Relaxed structures: P4/nmm SnO(001) on R-3m Bi2GeTe4(0001)

6 cells of SnO(001) on 5 of Bi2GeTe4(0001), with [010] along [10-10]; the film is strained by −1.2% and −4.9% in the plane and +2.7% along its normal. The learned potential PET-MAD placed the film on the substrate, for up to three pairs of terminations. DFT then relaxed up to 6 Å on each side of the interface, with the rest of the substrate held and the rest of the film rigid, and the same atoms of each slab alone.

The interface (20 Bi, 10 Ge, 60 O, 60 Sn and 40 Te atoms), relaxed in r2SCAN+rVV10:
190
Lattice="0 7.5043 0 -10.8315 -3.7521 0 0 0 64" pbc="T T F"
Te -8.662 -2.5 6.616
Te -10.829 1.252 6.616
Te -6.496 1.252 6.616
Te -2.163 1.252 6.616
Te -4.33 5.005 6.616
Bi -10.826 -3.751 8.359
Bi -8.66 0.001 8.359
Bi -4.327 0.001 8.359
Bi -6.493 3.754 8.359
Bi -2.161 3.754 8.359
Te -10.829 -1.249 10.466
Te -6.497 -1.249 10.466
Te -8.663 2.503 10.466
Te -4.331 2.503 10.466
Te -2.164 6.255 10.466
Ge -8.665 -2.501 12.104
Ge -6.499 1.251 12.104
Ge -2.166 1.251 12.104
Ge -4.333 5.003 12.104
Ge 0 5.003 12.104
Te -8.665 0 13.751
Te -4.333 0 13.751
Te 0 0 13.751
Te -6.499 3.752 13.751
Te -2.166 3.752 13.751
Bi -6.499 -1.251 15.843
Bi -8.665 2.501 15.843
Bi -4.333 2.501 15.843
Bi 0 2.501 15.843
Bi -2.166 6.254 15.843
Te -8.665 -2.501 17.589
Te -6.499 1.251 17.589
Te -2.166 1.251 17.589
Te -4.333 5.003 17.589
Te 0 5.003 17.589
Te -8.665 0 20.71
Te -4.333 0 20.71
Te 0 0 20.71
Te -6.499 3.752 20.71
Te -2.166 3.752 20.71
Bi -6.499 -1.251 22.456
Bi -8.665 2.501 22.456
Bi -4.333 2.501 22.456
Bi 0 2.501 22.456
Bi -2.166 6.254 22.456
Te -8.665 -2.501 24.549
Te -6.499 1.251 24.549
Te -2.166 1.251 24.549
Te -4.333 5.003 24.549
Te 0 5.003 24.549
Ge -8.665 0 26.196
Ge -4.333 0 26.196
Ge 0 0 26.196
Ge -6.499 3.752 26.196
Ge -2.166 3.752 26.196
Te -6.502 -1.247 27.856
Te -8.664 2.504 27.856
Te -4.332 2.514 27.851
Te -0.003 2.515 27.851
Te -2.168 6.252 27.86
Bi -8.675 -2.489 29.95
Bi -10.829 1.271 29.947
Bi -6.494 1.263 29.95
Bi -4.34 5.023 29.946
Bi -2.169 1.259 29.953
Te -8.648 0.012 31.686
Te -4.322 0.02 31.708
Te -0.015 0.021 31.708
Te -6.521 3.765 31.686
Te -2.169 3.761 31.673
Sn -9.375 -1.871 35.172
Sn -5.766 -1.846 35.172
Sn -9.375 1.908 35.172
Sn -5.766 1.882 35.173
Sn -2.155 1.867 35.17
Sn -2.154 5.672 35.169
O -9.38 0.019 36.306
O -5.77 0.018 36.342
O -9.372 3.771 36.344
O -5.761 3.77 36.308
O -2.155 3.77 36.285
O -7.571 -1.858 36.41
O -2.155 0.018 36.36
O -7.571 1.894 36.41
O -3.96 1.887 36.408
O -0.35 1.887 36.408
O -3.959 5.653 36.407
O -0.349 5.654 36.408
Sn -3.953 3.77 37.534
Sn -0.356 3.77 37.533
Sn -7.582 0.018 37.553
Sn -3.966 0.017 37.569
Sn -0.345 0.018 37.57
Sn -7.56 3.77 37.554
Sn -9.376 -1.858 40.09
Sn -5.766 -1.858 40.09
Sn -9.376 1.894 40.09
Sn -5.766 1.894 40.09
Sn -2.155 1.894 40.09
Sn -2.155 5.646 40.09
O -9.376 0.018 41.242
O -5.765 0.018 41.242
O -2.155 0.018 41.242
O -9.376 3.77 41.242
O -5.765 3.77 41.242
O -2.155 3.77 41.242
O -7.571 -1.859 41.315
O -7.571 1.894 41.315
O -3.961 1.894 41.315
O -0.35 1.894 41.315
O -3.961 5.646 41.315
O -0.35 5.646 41.315
Sn -7.57 0.016 42.469
Sn -3.96 0.016 42.469
Sn -0.349 0.016 42.469
Sn -7.57 3.769 42.469
Sn -3.96 3.769 42.469
Sn -0.349 3.769 42.469
Sn -9.376 -1.858 44.987
Sn -5.766 -1.858 44.987
Sn -9.376 1.894 44.987
Sn -5.766 1.894 44.987
Sn -2.155 1.894 44.987
Sn -2.155 5.646 44.987
O -9.376 0.018 46.139
O -5.765 0.018 46.139
O -2.155 0.018 46.139
O -9.376 3.77 46.139
O -5.765 3.77 46.139
O -2.155 3.77 46.139
O -7.571 -1.859 46.212
O -7.571 1.894 46.212
O -3.961 1.894 46.212
O -0.35 1.894 46.212
O -3.961 5.646 46.212
O -0.35 5.646 46.212
Sn -7.57 0.016 47.366
Sn -3.96 0.016 47.366
Sn -0.349 0.016 47.366
Sn -7.57 3.769 47.366
Sn -3.96 3.769 47.366
Sn -0.349 3.769 47.366
Sn -9.376 -1.858 49.885
Sn -5.766 -1.858 49.885
Sn -9.376 1.894 49.885
Sn -5.766 1.894 49.885
Sn -2.155 1.894 49.885
Sn -2.155 5.646 49.885
O -9.376 0.018 51.037
O -5.765 0.018 51.037
O -2.155 0.018 51.037
O -9.376 3.77 51.037
O -5.765 3.77 51.037
O -2.155 3.77 51.037
O -7.571 -1.859 51.109
O -7.571 1.894 51.109
O -3.961 1.894 51.109
O -0.35 1.894 51.109
O -3.961 5.646 51.109
O -0.35 5.646 51.109
Sn -7.57 0.016 52.263
Sn -3.96 0.016 52.263
Sn -0.349 0.016 52.263
Sn -7.57 3.769 52.263
Sn -3.96 3.769 52.263
Sn -0.349 3.769 52.263
Sn -9.382 -1.855 54.914
Sn -5.771 -1.855 54.914
Sn -9.382 1.897 54.914
Sn -5.771 1.897 54.914
Sn -2.16 1.897 54.914
Sn -2.16 5.649 54.914
O -7.577 -1.855 56.142
O -9.383 0.021 56.06
O -5.773 0.021 56.06
O -2.162 0.022 56.06
O -7.577 1.897 56.142
O -3.967 1.897 56.142
O -0.357 1.897 56.142
O -9.383 3.774 56.06
O -5.773 3.774 56.06
O -2.162 3.774 56.06
O -3.967 5.649 56.142
O -0.357 5.649 56.142
Sn -7.577 0.02 57.304
Sn -3.966 0.02 57.304
Sn -0.356 0.02 57.304
Sn -7.577 3.772 57.304
Sn -3.966 3.772 57.304
Sn -0.356 3.772 57.304

The strained slab of P4/nmm SnO(001) alone (60 O and 60 Sn atoms), relaxed in r2SCAN+rVV10:
120
Lattice="0 7.5043 0 -10.8315 -3.7521 0 0 0 35.84" pbc="T T F"
Sn -9.373 -1.86 6.821
Sn -5.763 -1.861 6.821
Sn -9.373 1.892 6.821
Sn -5.763 1.892 6.821
Sn -2.152 1.891 6.821
Sn -2.152 5.644 6.821
O -9.373 0.016 7.974
O -5.762 0.016 7.974
O -2.152 0.015 7.974
O -9.373 3.768 7.974
O -5.762 3.768 7.974
O -2.152 3.767 7.974
O -7.568 -1.86 8.058
O -7.568 1.892 8.058
O -3.957 1.892 8.058
O -0.347 1.892 8.058
O -3.957 5.644 8.058
O -0.347 5.644 8.058
Sn -7.568 0.015 9.207
Sn -3.957 0.015 9.207
Sn -0.347 0.015 9.207
Sn -7.567 3.768 9.207
Sn -3.958 3.768 9.207
Sn -0.346 3.768 9.207
Sn -9.37 -1.862 11.879
Sn -5.76 -1.862 11.879
Sn -9.37 1.89 11.879
Sn -5.76 1.89 11.879
Sn -2.149 1.89 11.879
Sn -2.149 5.642 11.879
O -9.37 0.014 13.031
O -5.759 0.014 13.031
O -2.149 0.014 13.031
O -9.37 3.766 13.031
O -5.759 3.766 13.031
O -2.149 3.766 13.031
O -7.565 -1.862 13.104
O -7.565 1.89 13.104
O -3.954 1.89 13.104
O -0.344 1.89 13.104
O -3.954 5.642 13.104
O -0.344 5.642 13.104
Sn -7.564 0.013 14.258
Sn -3.954 0.013 14.258
Sn -0.343 0.013 14.258
Sn -7.564 3.765 14.258
Sn -3.954 3.765 14.258
Sn -0.343 3.765 14.258
Sn -9.37 -1.862 16.777
Sn -5.76 -1.862 16.777
Sn -9.37 1.89 16.777
Sn -5.76 1.89 16.777
Sn -2.149 1.89 16.777
Sn -2.149 5.642 16.777
O -9.37 0.014 17.929
O -5.759 0.014 17.929
O -2.149 0.014 17.929
O -9.37 3.766 17.929
O -5.759 3.766 17.929
O -2.149 3.766 17.929
O -7.565 -1.862 18.001
O -7.565 1.89 18.001
O -3.954 1.89 18.001
O -0.344 1.89 18.001
O -3.954 5.642 18.001
O -0.344 5.642 18.001
Sn -7.564 0.013 19.155
Sn -3.954 0.013 19.155
Sn -0.343 0.013 19.155
Sn -7.564 3.765 19.155
Sn -3.954 3.765 19.155
Sn -0.343 3.765 19.155
Sn -9.37 -1.862 21.674
Sn -5.76 -1.862 21.674
Sn -9.37 1.89 21.674
Sn -5.76 1.89 21.674
Sn -2.149 1.89 21.674
Sn -2.149 5.642 21.674
O -9.37 0.014 22.826
O -5.759 0.014 22.826
O -2.149 0.014 22.826
O -9.37 3.766 22.826
O -5.759 3.766 22.826
O -2.149 3.766 22.826
O -7.565 -1.862 22.899
O -7.565 1.89 22.899
O -3.954 1.89 22.899
O -0.344 1.89 22.899
O -3.954 5.642 22.899
O -0.344 5.642 22.899
Sn -7.564 0.013 24.053
Sn -3.954 0.013 24.053
Sn -0.343 0.013 24.053
Sn -7.564 3.765 24.053
Sn -3.954 3.765 24.053
Sn -0.343 3.765 24.053
Sn -9.375 -1.859 26.703
Sn -5.765 -1.859 26.703
Sn -9.375 1.894 26.703
Sn -5.765 1.894 26.703
Sn -2.154 1.894 26.703
Sn -2.154 5.646 26.703
O -9.377 0.018 27.85
O -5.766 0.018 27.85
O -2.156 0.018 27.85
O -9.377 3.77 27.85
O -5.766 3.77 27.85
O -2.156 3.77 27.85
O -7.571 -1.858 27.931
O -7.571 1.894 27.931
O -3.961 1.894 27.931
O -0.35 1.894 27.931
O -3.961 5.646 27.931
O -0.35 5.646 27.931
Sn -7.571 0.016 29.093
Sn -3.96 0.016 29.093
Sn -0.35 0.016 29.093
Sn -7.571 3.768 29.093
Sn -3.96 3.768 29.093
Sn -0.35 3.768 29.093
